Relaxed structures: R-3m Ti5Al2C3(0001) on R-3m Sb2Te3(0001)

13 cells of Ti5Al2C3(0001) on 7 of Sb2Te3(0001), with [7-5-20] along [41-50]; the film is strained by +2.6% and +2.6% in the plane and −1.4% along its normal. The learned potential PET-MAD placed the film on the substrate, for up to three pairs of terminations. DFT then relaxed up to 6 Å on each side of the interface, with the rest of the substrate held and the rest of the film rigid, and the same atoms of each slab alone.

The interface (26 Al, 39 C, 42 Sb, 63 Te and 65 Ti atoms), relaxed in r2SCAN+rVV10:
235
Lattice="-2.141 11.1251 0 -8.5641 -7.4168 0 0 0 57.6" pbc="T T F"
Te -6.418 -3.708 6.679
Te -8.559 0 6.679
Te -4.277 0 6.679
Te -10.7 3.709 6.679
Te -6.418 3.709 6.679
Te -2.136 3.709 6.679
Te -4.277 7.417 6.679
Sb -8.56 -2.469 8.37
Sb -4.278 -2.469 8.37
Sb -6.419 1.239 8.37
Sb -2.137 1.239 8.37
Sb -8.56 4.948 8.37
Sb -4.278 4.948 8.37
Sb -2.137 8.656 8.37
Te -8.562 -4.942 10.342
Te -6.421 -1.234 10.342
Te -2.139 -1.234 10.342
Te -8.562 2.474 10.342
Te -4.28 2.474 10.342
Te -6.421 6.183 10.342
Te -2.139 6.183 10.342
Sb -6.423 -3.708 12.31
Sb -8.564 0 12.31
Sb -4.282 0 12.31
Sb 0 0 12.31
Sb -6.423 3.708 12.31
Sb -2.141 3.708 12.31
Sb -4.282 7.417 12.31
Te -8.564 -2.472 14.011
Te -4.282 -2.472 14.011
Te -6.423 1.236 14.011
Te -2.141 1.236 14.011
Te -8.564 4.944 14.011
Te -4.282 4.944 14.011
Te -2.141 8.653 14.011
Te -8.564 -4.945 17.04
Te -6.423 -1.236 17.04
Te -2.141 -1.236 17.04
Te -8.564 2.472 17.04
Te -4.282 2.472 17.04
Te -6.423 6.181 17.04
Te -2.141 6.181 17.04
Sb -6.423 -3.708 18.741
Sb -8.564 0 18.741
Sb -4.282 0 18.741
Sb 0 0 18.741
Sb -6.423 3.708 18.741
Sb -2.141 3.708 18.741
Sb -4.282 7.417 18.741
Te -8.564 -2.472 20.715
Te -4.282 -2.472 20.715
Te -6.423 1.236 20.715
Te -2.141 1.236 20.715
Te -8.564 4.944 20.715
Te -4.282 4.944 20.715
Te -2.141 8.653 20.715
Sb -8.564 -4.945 22.689
Sb -6.423 -1.236 22.689
Sb -2.141 -1.236 22.689
Sb -8.564 2.472 22.689
Sb -4.282 2.472 22.689
Sb -6.423 6.181 22.689
Sb -2.141 6.181 22.689
Te -6.423 -3.708 24.39
Te -8.564 0 24.39
Te -4.282 0 24.39
Te 0 0 24.39
Te -6.423 3.708 24.39
Te -2.141 3.708 24.39
Te -4.282 7.417 24.39
Te -8.564 -2.472 27.419
Te -4.282 -2.472 27.419
Te -6.423 1.236 27.419
Te -2.141 1.236 27.419
Te -8.564 4.944 27.419
Te -4.282 4.944 27.419
Te -2.141 8.653 27.419
Sb -8.564 -4.945 29.12
Sb -6.423 -1.236 29.12
Sb -2.141 -1.236 29.12
Sb -8.564 2.472 29.12
Sb -4.282 2.472 29.12
Sb -6.423 6.181 29.12
Sb -2.141 6.181 29.12
Te -4.334 0.045 31.03
Te -10.634 3.716 31.041
Te -6.453 -3.71 31.086
Te -8.522 -0.072 31.063
Te -4.254 7.395 31.115
Te -6.437 3.748 31.186
Te -2.181 3.687 31.224
Sb -4.024 -2.166 32.855
Sb -2.193 8.792 32.913
Sb -4.307 4.8 33.026
Sb -8.664 -2.373 33.085
Sb -6.46 1.262 33.122
Sb -8.502 5.152 33.144
Sb -1.95 -0.276 33.535
Te -4.232 2.328 34.728
Te -6.41 -1.168 34.811
Te -8.593 2.585 34.813
Te -2.19 6.121 35.133
Te -6.497 6.342 35.131
Te -8.599 -4.818 35.215
Te -2.023 -1.671 36.079
Al -8.384 -3.051 37.445
Al -6.711 -0.429 37.411
Al -4.791 2.302 37.38
Al -7.876 2.4 37.427
Al -2.885 4.675 37.439
Al -6.229 4.965 37.443
Al -7.122 -5.702 37.456
Al -5.285 -3.306 37.475
Al -3.852 -0.393 37.478
Al -9.754 -0.153 37.469
Al -1.635 1.895 37.479
Al -4.356 7.102 37.466
Al -2.096 10.357 37.476
Ti -6.943 -4.011 39.617
Ti -2.003 -1.711 39.562
Ti -5.14 -1.442 39.599
Ti -8.256 -1.164 39.586
Ti -0.189 0.869 39.618
Ti -3.315 1.156 39.6
Ti -6.435 1.41 39.564
Ti -9.569 1.696 39.598
Ti -1.49 3.708 39.614
Ti -4.632 4.002 39.571
Ti -7.778 4.266 39.581
Ti -2.811 6.546 39.626
Ti -5.964 6.832 39.631
C -4.963 0.375 40.649
C -8.082 0.648 40.647
C -6.282 3.222 40.637
C -2.667 8.367 40.648
C -8.585 -4.757 40.689
C -3.639 -2.472 40.651
C -6.781 -2.198 40.663
C -1.84 0.082 40.651
C -3.155 2.952 40.658
C -9.411 3.503 40.659
C -1.333 5.504 40.675
C -4.471 5.79 40.666
C -7.604 6.065 40.674
Ti -7.104 -5.813 41.94
Ti -5.296 -3.241 41.941
Ti -8.421 -2.955 41.941
Ti -3.481 -0.674 41.927
Ti -6.613 -0.387 41.929
Ti -9.735 -0.103 41.936
Ti -1.673 1.895 41.94
Ti -4.804 2.184 41.926
Ti -7.924 2.46 41.928
Ti -2.991 4.744 41.937
Ti -6.121 5.023 41.933
Ti -4.305 7.604 41.933
Ti -2.498 10.164 41.929
C -6.942 -4.004 43.215
C -2.001 -1.722 43.215
C -5.13 -1.437 43.215
C -8.26 -1.151 43.215
C -0.19 0.846 43.215
C -3.319 1.131 43.215
C -6.448 1.416 43.215
C -9.577 1.701 43.215
C -1.507 3.698 43.215
C -4.636 3.983 43.215
C -7.766 4.269 43.215
C -2.825 6.551 43.215
C -5.954 6.836 43.215
Ti -8.589 -4.765 44.263
Ti -3.648 -2.483 44.263
Ti -6.777 -2.198 44.263
Ti -1.837 0.084 44.263
Ti -4.966 0.369 44.263
Ti -8.095 0.655 44.263
Ti -3.154 2.937 44.263
Ti -6.283 3.222 44.263
Ti -9.412 3.507 44.263
Ti -1.343 5.504 44.263
Ti -4.472 5.789 44.263
Ti -7.601 6.075 44.263
Ti -2.66 8.357 44.263
Al -7.107 -5.811 46.531
Al -5.295 -3.244 46.531
Al -8.424 -2.959 46.531
Al -3.484 -0.677 46.531
Al -6.613 -0.391 46.531
Al -9.742 -0.106 46.531
Al -1.672 1.891 46.531
Al -4.801 2.176 46.531
Al -7.93 2.461 46.531
Al -2.99 4.743 46.531
Al -6.119 5.029 46.531
Al -4.307 7.596 46.531
Al -2.495 10.163 46.531
Ti -8.589 -4.766 48.76
Ti -3.648 -2.484 48.76
Ti -6.777 -2.199 48.76
Ti -1.837 0.083 48.76
Ti -4.966 0.368 48.76
Ti -8.095 0.654 48.76
Ti -3.154 2.936 48.76
Ti -6.283 3.221 48.76
Ti -9.412 3.506 48.76
Ti -1.343 5.503 48.76
Ti -4.472 5.788 48.76
Ti -7.601 6.073 48.76
Ti -2.66 8.356 48.76
C -6.942 -4.005 49.898
C -2.001 -1.723 49.898
C -5.13 -1.438 49.898
C -8.26 -1.153 49.898
C -0.19 0.844 49.898
C -3.319 1.129 49.898
C -6.448 1.415 49.898
C -9.577 1.7 49.898
C -1.507 3.697 49.898
C -4.636 3.982 49.898
C -7.766 4.267 49.898
C -2.825 6.549 49.898
C -5.954 6.835 49.898
Ti -7.107 -5.813 50.977
Ti -5.295 -3.245 50.977
Ti -8.424 -2.96 50.977
Ti -3.483 -0.678 50.977
Ti -6.613 -0.393 50.977
Ti -9.742 -0.107 50.977
Ti -1.672 1.889 50.977
Ti -4.801 2.175 50.977
Ti -7.93 2.46 50.977
Ti -2.989 4.742 50.977
Ti -6.119 5.027 50.977
Ti -4.307 7.595 50.977
Ti -2.495 10.162 50.977

The strained slab of R-3m Ti5Al2C3(0001) alone (26 Al, 39 C and 65 Ti atoms), relaxed in r2SCAN+rVV10:
130
Lattice="-2.141 11.1251 0 -8.5641 -7.4168 0 0 0 26.88" pbc="T T F"
Al -7.113 -5.809 6.645
Al -5.302 -3.241 6.645
Al -8.431 -2.955 6.645
Al -3.489 -0.674 6.645
Al -6.619 -0.389 6.645
Al -9.748 -0.104 6.645
Al -1.679 1.893 6.645
Al -4.807 2.18 6.645
Al -7.936 2.464 6.645
Al -2.996 4.746 6.645
Al -6.125 5.031 6.645
Al -4.314 7.597 6.645
Al -2.502 10.167 6.645
Ti -6.946 -3.996 8.847
Ti -2.005 -1.714 8.847
Ti -5.135 -1.429 8.847
Ti -8.264 -1.144 8.847
Ti -0.194 0.853 8.847
Ti -3.323 1.138 8.847
Ti -6.452 1.424 8.847
Ti -9.581 1.709 8.847
Ti -1.511 3.706 8.847
Ti -4.641 3.991 8.847
Ti -7.77 4.276 8.847
Ti -2.829 6.558 8.847
Ti -5.958 6.843 8.847
C -8.595 -4.76 9.914
C -3.654 -2.478 9.914
C -6.783 -2.193 9.914
C -1.843 0.089 9.914
C -4.972 0.375 9.914
C -8.101 0.66 9.914
C -3.16 2.942 9.914
C -6.289 3.227 9.914
C -9.418 3.512 9.914
C -1.348 5.509 9.914
C -4.478 5.795 9.914
C -7.607 6.08 9.914
C -2.666 8.362 9.914
Ti -7.114 -5.806 11.182
Ti -5.302 -3.239 11.182
Ti -8.431 -2.953 11.182
Ti -3.49 -0.671 11.182
Ti -6.62 -0.386 11.182
Ti -9.749 -0.101 11.182
Ti -1.679 1.896 11.182
Ti -4.808 2.181 11.182
Ti -7.937 2.466 11.182
Ti -2.996 4.749 11.182
Ti -6.125 5.034 11.182
Ti -4.314 7.601 11.182
Ti -2.502 10.168 11.182
C -6.95 -4.001 12.469
C -2.009 -1.719 12.469
C -5.138 -1.433 12.469
C -8.268 -1.148 12.469
C -0.198 0.849 12.469
C -3.327 1.134 12.469
C -6.456 1.419 12.469
C -9.585 1.704 12.469
C -1.515 3.701 12.469
C -4.644 3.986 12.469
C -7.774 4.272 12.469
C -2.833 6.554 12.469
C -5.962 6.839 12.469
Ti -8.597 -4.762 13.517
Ti -3.656 -2.48 13.517
Ti -6.785 -2.195 13.517
Ti -1.845 0.087 13.517
Ti -4.974 0.373 13.517
Ti -8.103 0.658 13.517
Ti -3.162 2.94 13.517
Ti -6.291 3.225 13.517
Ti -9.421 3.51 13.517
Ti -1.351 5.507 13.517
Ti -4.48 5.793 13.517
Ti -7.609 6.078 13.517
Ti -2.668 8.36 13.517
Al -7.115 -5.808 15.785
Al -5.303 -3.241 15.785
Al -8.432 -2.956 15.785
Al -3.492 -0.674 15.785
Al -6.621 -0.388 15.785
Al -9.75 -0.103 15.785
Al -1.68 1.894 15.785
Al -4.809 2.179 15.785
Al -7.938 2.464 15.785
Al -2.998 4.746 15.785
Al -6.127 5.032 15.785
Al -4.315 7.599 15.785
Al -2.503 10.166 15.785
Ti -8.597 -4.763 18.014
Ti -3.656 -2.481 18.014
Ti -6.785 -2.196 18.014
Ti -1.845 0.086 18.014
Ti -4.974 0.371 18.014
Ti -8.103 0.657 18.014
Ti -3.162 2.939 18.014
Ti -6.291 3.224 18.014
Ti -9.421 3.509 18.014
Ti -1.351 5.506 18.014
Ti -4.48 5.791 18.014
Ti -7.609 6.077 18.014
Ti -2.668 8.359 18.014
C -6.95 -4.002 19.152
C -2.009 -1.72 19.152
C -5.138 -1.435 19.152
C -8.268 -1.149 19.152
C -0.198 0.847 19.152
C -3.327 1.133 19.152
C -6.456 1.418 19.152
C -9.585 1.703 19.152
C -1.515 3.7 19.152
C -4.644 3.985 19.152
C -7.774 4.27 19.152
C -2.833 6.553 19.152
C -5.962 6.838 19.152
Ti -7.115 -5.809 20.231
Ti -5.303 -3.242 20.231
Ti -8.432 -2.957 20.231
Ti -3.491 -0.675 20.231
Ti -6.621 -0.39 20.231
Ti -9.75 -0.104 20.231
Ti -1.68 1.892 20.231
Ti -4.809 2.178 20.231
Ti -7.938 2.463 20.231
Ti -2.997 4.745 20.231
Ti -6.127 5.03 20.231
Ti -4.315 7.598 20.231
Ti -2.503 10.165 20.231
